Relaxed structures from a DFT study of MeSH adsorbed on bare α-MoO3(010)

They can include metastable forms and reference structures, such as a clean host or a free molecule. Learned potentials proposed many of the starting structures, and made any amorphous part.

A slab (CH4Mo18O54S), relaxed in r2SCAN+rVV10 with the first 27 atoms held:
78
Lattice="11.0355 0 0 0 11.7096 0 0 0 27" pbc="T T F"
O 2.753 3.767 5
O 6.432 3.767 5
O 10.111 3.767 5
O 2.753 7.671 5
O 6.432 7.671 5
O 10.111 7.671 5
O 2.753 11.574 5
O 6.432 11.574 5
O 10.111 11.574 5
Mo 2.754 3.602 6.657
Mo 6.432 3.602 6.657
Mo 10.111 3.602 6.657
Mo 2.754 7.505 6.657
Mo 6.432 7.505 6.657
Mo 10.111 7.505 6.657
Mo 2.754 11.409 6.657
Mo 6.432 11.409 6.657
Mo 10.111 11.409 6.657
O 2.754 1.868 6.876
O 6.432 1.868 6.876
O 10.111 1.868 6.876
O 2.754 5.771 6.876
O 6.432 5.771 6.876
O 10.111 5.771 6.876
O 2.754 9.674 6.876
O 6.432 9.674 6.876
O 10.111 9.674 6.876
O 0.917 -0.001 7.198
O 0.916 3.897 7.197
O 4.591 3.896 7.194
O 8.272 3.9 7.192
O 0.914 7.803 7.192
O 4.593 7.804 7.192
O 8.271 7.803 7.193
O 4.591 11.708 7.199
O 8.271 11.706 7.188
O 2.754 0 9.045
O 6.434 3.899 9.025
O 10.111 3.9 9.023
O 2.754 7.801 9.024
O 6.433 7.8 9.029
O 10.11 7.799 9.028
O 6.436 11.705 9.023
O 10.107 11.702 9.011
O 2.753 3.893 9.053
O 8.273 2.027 9.337
O 0.918 5.932 9.327
O 4.589 5.93 9.324
O 8.271 5.93 9.344
O 0.914 9.828 9.33
O 4.593 9.829 9.336
O 8.271 9.832 9.341
O 0.903 2.027 9.373
O 4.597 2.026 9.373
Mo 0.909 0.289 9.563
Mo 4.598 0.287 9.57
Mo 8.274 0.292 9.559
Mo 0.912 4.199 9.57
Mo 4.598 4.197 9.575
Mo 8.273 4.193 9.563
Mo 0.915 8.095 9.559
Mo 4.593 8.093 9.561
Mo 8.271 8.096 9.565
O 0.864 0.086 11.22
O 4.63 0.095 11.227
O 8.285 0.13 11.219
O 8.279 4.025 11.221
O 0.876 4.068 11.232
O 4.645 4.074 11.234
O 0.918 7.935 11.219
O 4.589 7.931 11.22
O 8.272 7.935 11.224
S 2.705 2.006 12.962
H 2.856 0.685 13.146
H 0.334 1.593 13.234
H 0.836 3.218 13.736
C 1.092 2.162 13.769
H 1.149 1.838 14.806

A slab (CH4Mo18O54S), relaxed in r2SCAN+rVV10 with the first 27 atoms held:
78
Lattice="11.0355 0 0 0 11.7096 0 0 0 27" pbc="T T F"
O 2.753 3.767 5
O 6.432 3.767 5
O 10.111 3.767 5
O 2.753 7.671 5
O 6.432 7.671 5
O 10.111 7.671 5
O 2.753 11.574 5
O 6.432 11.574 5
O 10.111 11.574 5
Mo 2.754 3.602 6.657
Mo 6.432 3.602 6.657
Mo 10.111 3.602 6.657
Mo 2.754 7.505 6.657
Mo 6.432 7.505 6.657
Mo 10.111 7.505 6.657
Mo 2.754 11.409 6.657
Mo 6.432 11.409 6.657
Mo 10.111 11.409 6.657
O 2.754 1.868 6.876
O 6.432 1.868 6.876
O 10.111 1.868 6.876
O 2.754 5.771 6.876
O 6.432 5.771 6.876
O 10.111 5.771 6.876
O 2.754 9.674 6.876
O 6.432 9.674 6.876
O 10.111 9.674 6.876
O 0.917 -0.001 7.198
O 0.916 3.897 7.197
O 4.591 3.896 7.195
O 8.272 3.9 7.192
O 0.914 7.803 7.192
O 4.593 7.804 7.192
O 8.271 7.803 7.193
O 4.592 11.708 7.199
O 8.271 11.706 7.189
O 2.754 -0.001 9.044
O 6.434 3.898 9.025
O 10.111 3.9 9.022
O 2.754 7.801 9.024
O 6.433 7.8 9.029
O 10.11 7.799 9.028
O 6.435 11.705 9.024
O 10.107 11.701 9.011
O 2.752 3.893 9.054
O 8.273 2.027 9.337
O 0.918 5.932 9.326
O 4.588 5.93 9.325
O 8.271 5.93 9.344
O 0.914 9.828 9.328
O 4.593 9.829 9.337
O 8.271 9.831 9.341
O 0.903 2.027 9.375
O 4.597 2.025 9.372
Mo 0.909 0.288 9.563
Mo 4.597 0.287 9.57
Mo 8.274 0.291 9.559
Mo 0.912 4.199 9.57
Mo 4.598 4.197 9.575
Mo 8.273 4.193 9.563
Mo 0.914 8.095 9.559
Mo 4.593 8.093 9.562
Mo 8.271 8.096 9.565
O 0.864 0.083 11.219
O 4.628 0.097 11.227
O 8.285 0.13 11.219
O 8.279 4.025 11.221
O 0.874 4.069 11.233
O 4.646 4.072 11.234
O 0.918 7.936 11.219
O 4.589 7.931 11.221
O 8.272 7.935 11.224
S 2.683 2.021 12.964
H 2.867 0.706 13.155
H 0.326 1.542 13.248
H 0.779 3.189 13.724
C 1.067 2.142 13.772
H 1.136 1.835 14.814

A slab (CH4Mo18O54S), relaxed in r2SCAN+rVV10 with the first 27 atoms held:
78
Lattice="11.0355 0 0 0 11.7096 0 0 0 27" pbc="T T F"
O 2.753 3.767 5
O 6.432 3.767 5
O 10.111 3.767 5
O 2.753 7.671 5
O 6.432 7.671 5
O 10.111 7.671 5
O 2.753 11.574 5
O 6.432 11.574 5
O 10.111 11.574 5
Mo 2.754 3.602 6.657
Mo 6.432 3.602 6.657
Mo 10.111 3.602 6.657
Mo 2.754 7.505 6.657
Mo 6.432 7.505 6.657
Mo 10.111 7.505 6.657
Mo 2.754 11.409 6.657
Mo 6.432 11.409 6.657
Mo 10.111 11.409 6.657
O 2.754 1.868 6.876
O 6.432 1.868 6.876
O 10.111 1.868 6.876
O 2.754 5.771 6.876
O 6.432 5.771 6.876
O 10.111 5.771 6.876
O 2.754 9.674 6.876
O 6.432 9.674 6.876
O 10.111 9.674 6.876
O 8.269 -0.001 7.198
O 0.914 3.9 7.192
O 4.594 3.896 7.194
O 8.27 3.897 7.196
O 0.915 7.803 7.194
O 4.593 7.804 7.192
O 8.272 7.803 7.191
O 0.915 11.707 7.189
O 4.594 11.708 7.199
O 6.432 0 9.044
O 2.752 3.899 9.025
O 10.111 3.9 9.023
O 2.753 7.8 9.029
O 6.432 7.801 9.024
O 10.112 7.8 9.028
O 2.751 11.705 9.023
O 10.114 11.702 9.011
O 6.433 3.893 9.053
O 0.913 2.028 9.337
O 0.915 5.93 9.344
O 4.598 5.93 9.324
O 8.268 5.932 9.325
O 0.915 9.832 9.341
O 4.593 9.829 9.336
O 8.272 9.829 9.329
O 4.589 2.026 9.373
O 8.283 2.028 9.373
Mo 0.912 0.292 9.559
Mo 4.589 0.287 9.57
Mo 8.277 0.289 9.563
Mo 0.913 4.193 9.563
Mo 4.588 4.197 9.575
Mo 8.274 4.199 9.569
Mo 0.915 8.096 9.565
Mo 4.594 8.094 9.561
Mo 8.271 8.096 9.559
O 0.901 0.13 11.219
O 4.557 0.096 11.227
O 8.322 0.086 11.219
O 0.907 4.026 11.221
O 4.541 4.074 11.234
O 8.31 4.069 11.232
O 0.914 7.936 11.224
O 4.597 7.931 11.22
O 8.268 7.936 11.219
S 6.485 2.013 12.959
H 6.335 0.692 13.138
H 8.857 1.602 13.221
H 8.355 3.223 13.735
C 8.1 2.167 13.762
H 8.046 1.836 14.796

A slab (CH4Mo18O54S), relaxed in r2SCAN+rVV10 with the first 27 atoms held:
78
Lattice="11.0355 0 0 0 11.7096 0 0 0 27" pbc="T T F"
O 2.753 3.767 5
O 6.432 3.767 5
O 10.111 3.767 5
O 2.753 7.671 5
O 6.432 7.671 5
O 10.111 7.671 5
O 2.753 11.574 5
O 6.432 11.574 5
O 10.111 11.574 5
Mo 2.754 3.602 6.657
Mo 6.432 3.602 6.657
Mo 10.111 3.602 6.657
Mo 2.754 7.505 6.657
Mo 6.432 7.505 6.657
Mo 10.111 7.505 6.657
Mo 2.754 11.409 6.657
Mo 6.432 11.409 6.657
Mo 10.111 11.409 6.657
O 2.754 1.868 6.876
O 6.432 1.868 6.876
O 10.111 1.868 6.876
O 2.754 5.771 6.876
O 6.432 5.771 6.876
O 10.111 5.771 6.876
O 2.754 9.674 6.876
O 6.432 9.674 6.876
O 10.111 9.674 6.876
O 0.92 3.893 7.184
O 4.593 3.878 7.203
O 8.267 3.894 7.183
O 0.918 7.799 7.183
O 4.594 7.817 7.206
O 8.265 7.8 7.19
O 0.924 11.697 7.154
O 8.26 11.696 7.161
O 4.596 -0.001 7.311
O 10.112 0.025 9.018
O 2.782 3.896 9.024
O 6.406 3.9 9.019
O 10.111 3.928 9.024
O 10.111 7.809 9.025
O 2.762 7.875 9.011
O 6.42 7.883 9.034
O 2.735 11.675 8.95
O 6.451 11.663 8.977
O 8.259 2.019 9.332
O 4.594 5.947 9.33
Mo 4.589 0.186 9.393
O 0.924 2.015 9.35
O 0.945 5.902 9.365
O 8.241 5.904 9.363
O 0.899 9.825 9.357
O 8.288 9.824 9.383
O 4.604 1.913 9.531
Mo 0.918 0.24 9.567
Mo 8.276 0.248 9.565
Mo 0.918 4.135 9.582
Mo 8.27 4.136 9.577
Mo 4.594 4.192 9.577
Mo 4.587 8.008 9.605
Mo 8.272 8.049 9.58
Mo 0.915 8.054 9.574
O 4.578 9.863 9.618
O 0.993 0.102 11.232
O 8.238 0.137 11.234
O 0.916 4.002 11.244
O 8.268 3.996 11.238
O 4.598 4.073 11.241
O 0.956 7.935 11.24
O 8.238 7.918 11.248
O 4.553 7.792 11.27
O 4.483 0.204 11.441
H 6.423 9.868 11.674
H 3.874 9.731 11.823
S 4.388 10.795 12.504
C 6.029 10.111 12.658
H 6.649 10.855 13.152
H 5.935 9.208 13.263

A slab (CH4Mo18O54S), relaxed in r2SCAN+rVV10 with the first 27 atoms held:
78
Lattice="11.0355 0 0 0 11.7096 0 0 0 27" pbc="T T F"
O 2.753 3.767 5
O 6.432 3.767 5
O 10.111 3.767 5
O 2.753 7.671 5
O 6.432 7.671 5
O 10.111 7.671 5
O 2.753 11.574 5
O 6.432 11.574 5
O 10.111 11.574 5
Mo 2.754 3.602 6.657
Mo 6.432 3.602 6.657
Mo 10.111 3.602 6.657
Mo 2.754 7.505 6.657
Mo 6.432 7.505 6.657
Mo 10.111 7.505 6.657
Mo 2.754 11.409 6.657
Mo 6.432 11.409 6.657
Mo 10.111 11.409 6.657
O 2.754 1.868 6.876
O 6.432 1.868 6.876
O 10.111 1.868 6.876
O 2.754 5.771 6.876
O 6.432 5.771 6.876
O 10.111 5.771 6.876
O 2.754 9.674 6.876
O 6.432 9.674 6.876
O 10.111 9.674 6.876
O 0.923 11.706 7.141
O 0.919 3.896 7.185
O 4.593 3.878 7.212
O 8.267 3.897 7.183
O 0.917 7.804 7.179
O 4.594 7.804 7.213
O 8.267 7.806 7.186
O 8.26 11.705 7.151
O 4.596 11.699 7.302
O 10.112 0.016 8.985
O 2.76 3.888 9.027
O 6.427 3.892 9.022
O 10.111 3.928 9.021
O 10.111 7.777 9.015
O 2.734 7.871 9.01
O 6.448 7.879 9.029
O 2.668 11.678 8.98
O 6.517 11.668 9.014
O 8.289 2.041 9.337
O 0.936 5.922 9.344
O 8.249 5.924 9.343
Mo 4.585 0.136 9.376
O 4.602 1.887 9.441
O 0.893 2.035 9.359
O 4.594 5.921 9.365
O 0.849 9.837 9.357
O 8.339 9.836 9.383
Mo 0.903 0.286 9.577
Mo 8.289 0.295 9.573
Mo 4.594 4.142 9.574
Mo 0.917 4.179 9.573
Mo 8.27 4.181 9.568
Mo 4.588 7.951 9.609
Mo 0.912 8.092 9.563
Mo 8.275 8.088 9.568
O 4.58 9.867 9.554
O 0.941 0.119 11.242
O 8.288 0.156 11.244
O 0.921 4.04 11.236
O 4.596 3.99 11.232
O 8.262 4.033 11.23
O 0.958 7.937 11.228
O 8.235 7.921 11.235
O 4.56 7.805 11.277
O 4.446 0.208 11.44
H 6.399 9.876 11.639
H 3.859 9.736 11.854
S 4.384 10.811 12.509
C 6.029 10.128 12.63
H 6.659 10.88 13.101
H 5.957 9.233 13.25
